Relaxed structures from a DFT study of the etch step (*Si)SiCl3 + Cl(g) → *Si• + SiCl4(g) (Cl• breaking the last Si-Si back bond; once the site has reacted with 2 HCl) on Si(100)-(2×1), with one H on each dimer atom

They can include metastable forms and reference structures, such as a clean host or a free molecule. Learned potentials proposed many of the starting structures, and made any amorphous part.

A slab (Cl4H25Si56, net moment 1 μB), relaxed in r2SCAN+rVV10 with the first 32 atoms held:
85
Lattice="10.8715 0 0 0 10.8715 0 0 0 27.5" pbc="T T F"
H 0.806 0.806 6.005
H 6.239 0.804 6
H 1.912 1.912 6.005
H 7.35 1.914 6
H 3.524 3.524 6.005
H 8.957 3.522 6
H 4.63 4.63 6.005
H 10.068 4.632 6
H 0.804 6.239 6
H 6.242 6.242 6.005
H 7.348 7.348 6.005
H 1.914 7.35 6
H 3.522 8.957 6
H 8.959 8.959 6.005
H 4.632 10.068 6
H 10.066 10.066 6.005
Si 0 0 6.928
Si 5.436 0 6.928
Si 2.718 2.718 6.928
Si 8.154 2.718 6.928
Si 0 5.436 6.928
Si 5.436 5.436 6.928
Si 2.718 8.154 6.928
Si 8.154 8.154 6.928
Si 4.077 1.359 8.287
Si 9.513 1.359 8.287
Si 1.359 4.077 8.287
Si 6.795 4.077 8.287
Si 4.077 6.795 8.287
Si 9.513 6.795 8.287
Si 1.359 9.513 8.287
Si 6.795 9.513 8.287
Si 8.135 0.023 9.634
Si 0.014 2.714 9.646
Si 5.448 2.693 9.644
Si 8.185 5.415 9.626
Si 2.687 5.464 9.642
Si 0.025 8.118 9.64
Si 5.401 8.176 9.642
Si 2.723 0.013 9.674
Si 4.071 4.093 10.916
Si 6.82 6.805 10.897
Si 9.539 9.527 10.897
Si 1.393 1.417 11.038
Si 9.528 4.052 11.019
Si 6.792 1.351 11.066
Si 1.339 6.773 11.094
Si 4.035 9.498 11.075
Si 5.472 5.425 12.187
Si 8.164 8.195 12.211
Si 0.006 10.846 12.268
Si 8.187 2.723 12.419
Si 2.77 2.843 12.393
Si 5.414 10.851 12.435
Si 10.831 5.393 12.469
Si 2.666 8.143 12.501
Si 4.194 6.731 13.62
Si 9.347 6.789 13.618
Si 9.535 1.251 13.691
Si 4.056 1.418 13.729
Si 6.77 4.139 13.657
Si 6.837 9.428 13.695
Si 1.239 9.558 13.811
Si 1.29 4.01 13.883
H 3.507 5.643 14.369
Si 2.265 0.488 14.931
Si 7.594 5.951 14.92
Si 5.911 7.646 14.911
Si 0.453 2.072 14.951
Si 5.511 2.723 15.021
Si 8.515 10.449 14.968
Si 10.423 9.115 15.467
H 6.46 1.833 15.747
H 10.165 7.722 15.895
H 4.802 3.549 16.023
Si 1.556 5.063 16.013
H 8.021 0.079 16.281
H 2.696 0.159 16.315
H 7.891 5.587 16.329
H 5.52 8.031 16.298
H 0.057 2.338 16.356
Cl 2.226 6.987 16.352
Cl 10.501 5.129 16.733
Cl 2.574 3.875 17.337
Cl 0.16 10.002 17.274

A slab (Cl4H25Si56, net moment 1 μB), relaxed in r2SCAN+rVV10 with the first 32 atoms held:
85
Lattice="10.8715 0 0 0 10.8715 0 0 0 27.5" pbc="T T F"
H 0.806 0.806 6.005
H 6.239 0.804 6
H 1.912 1.912 6.005
H 7.35 1.914 6
H 3.524 3.524 6.005
H 8.957 3.522 6
H 4.63 4.63 6.005
H 10.068 4.632 6
H 0.804 6.239 6
H 6.242 6.242 6.005
H 7.348 7.348 6.005
H 1.914 7.35 6
H 3.522 8.957 6
H 8.959 8.959 6.005
H 4.632 10.068 6
H 10.066 10.066 6.005
Si 0 0 6.928
Si 5.436 0 6.928
Si 2.718 2.718 6.928
Si 8.154 2.718 6.928
Si 0 5.436 6.928
Si 5.436 5.436 6.928
Si 2.718 8.154 6.928
Si 8.154 8.154 6.928
Si 4.077 1.359 8.287
Si 9.513 1.359 8.287
Si 1.359 4.077 8.287
Si 6.795 4.077 8.287
Si 4.077 6.795 8.287
Si 9.513 6.795 8.287
Si 1.359 9.513 8.287
Si 6.795 9.513 8.287
Si 8.132 0.025 9.648
Si 2.69 5.447 9.643
Si 8.19 5.397 9.62
Si 0.009 8.149 9.628
Si 5.411 8.167 9.633
Si 2.719 0.013 9.664
Si 0.007 2.729 9.654
Si 5.458 2.687 9.659
Si 4.054 4.058 10.939
Si 6.812 6.772 10.878
Si 9.523 9.53 10.929
Si 1.381 1.412 11.026
Si 1.337 6.803 11.036
Si 4.051 9.505 11.044
Si 6.819 1.363 11.105
Si 9.533 4.067 11.052
Si 5.479 5.384 12.184
Si 8.128 8.152 12.195
Si 0.023 10.86 12.283
Si 2.729 2.801 12.428
Si 10.808 5.502 12.438
Si 2.698 8.123 12.432
Si 5.389 10.863 12.432
Si 8.241 2.716 12.496
Si 4.186 6.698 13.586
Si 6.781 9.393 13.646
Si 6.77 4.12 13.688
Si 9.369 6.881 13.717
Si 1.273 9.498 13.734
Si 9.59 1.209 13.804
Si 4.021 1.388 13.787
Si 1.325 4.183 13.755
H 3.461 5.591 14.285
Si 7.581 5.947 14.931
Si 5.876 7.625 14.9
Si 10.282 8.654 14.943
Si 8.532 10.29 14.888
Si 2.335 0.28 15.015
Si 5.592 2.61 15.04
Si 0.356 1.502 15.52
H 6.609 1.63 15.522
H 0.505 2.897 15.935
Si 1.558 5.07 15.958
H 5.039 3.293 16.229
H 7.871 5.599 16.346
Cl 2.263 6.989 16.268
H 5.472 8.033 16.275
H 2.849 10.623 16.312
H 8.092 10.622 16.267
H 10.571 8.305 16.355
Cl 10.541 5.167 16.762
Cl 2.684 3.913 17.218
Cl 10.642 0.603 17.317

A slab (H25Si55, net moment 1 μB), relaxed in r2SCAN+rVV10 with the first 32 atoms held:
80
Lattice="10.8715 0 0 0 10.8715 0 0 0 27.5" pbc="T T F"
H 0.806 0.806 6.005
H 6.239 0.804 6
H 1.912 1.912 6.005
H 7.35 1.914 6
H 3.524 3.524 6.005
H 8.957 3.522 6
H 4.63 4.63 6.005
H 10.068 4.632 6
H 0.804 6.239 6
H 6.242 6.242 6.005
H 7.348 7.348 6.005
H 1.914 7.35 6
H 3.522 8.957 6
H 8.959 8.959 6.005
H 4.632 10.068 6
H 10.066 10.066 6.005
Si 0 0 6.928
Si 5.436 0 6.928
Si 2.718 2.718 6.928
Si 8.154 2.718 6.928
Si 0 5.436 6.928
Si 5.436 5.436 6.928
Si 2.718 8.154 6.928
Si 8.154 8.154 6.928
Si 4.077 1.359 8.287
Si 9.513 1.359 8.287
Si 1.359 4.077 8.287
Si 6.795 4.077 8.287
Si 4.077 6.795 8.287
Si 9.513 6.795 8.287
Si 1.359 9.513 8.287
Si 6.795 9.513 8.287
Si 8.13 0.024 9.642
Si 5.46 2.694 9.645
Si 10.863 2.738 9.646
Si 8.161 5.419 9.643
Si 2.693 5.461 9.644
Si 0.024 8.131 9.642
Si 5.418 8.163 9.645
Si 2.738 10.859 9.641
Si 1.383 1.377 10.946
Si 4.077 4.079 10.915
Si 9.514 9.515 10.914
Si 6.773 6.774 10.952
Si 6.799 1.359 11.085
Si 9.513 4.08 11.054
Si 1.36 6.799 11.084
Si 4.078 9.513 11.054
Si 0.003 0.008 12.229
Si 8.152 8.153 12.228
Si 2.753 2.752 12.283
Si 5.402 5.403 12.285
Si 8.178 2.726 12.465
Si 10.851 5.441 12.465
Si 2.72 8.181 12.463
Si 5.432 10.852 12.462
Si 9.588 1.279 13.721
Si 4.026 1.405 13.73
Si 1.348 3.968 13.686
Si 6.752 4.133 13.731
Si 4.146 6.773 13.722
Si 9.433 6.876 13.72
Si 6.872 9.433 13.716
Si 1.282 9.597 13.718
H 3.299 5.903 14.602
Si 2.214 0.503 14.947
Si 7.653 5.946 14.947
Si 10.366 8.664 14.935
Si 8.658 10.361 14.936
Si 0.502 2.198 14.959
Si 5.952 7.654 14.951
Si 5.353 2.804 15.067
H 4.477 3.677 15.901
H 6.183 1.977 15.991
H 2.585 0.115 16.34
H 0.108 2.567 16.349
H 8.037 5.576 16.342
H 5.585 8.042 16.344
H 10.744 8.287 16.33
H 8.282 10.736 16.331
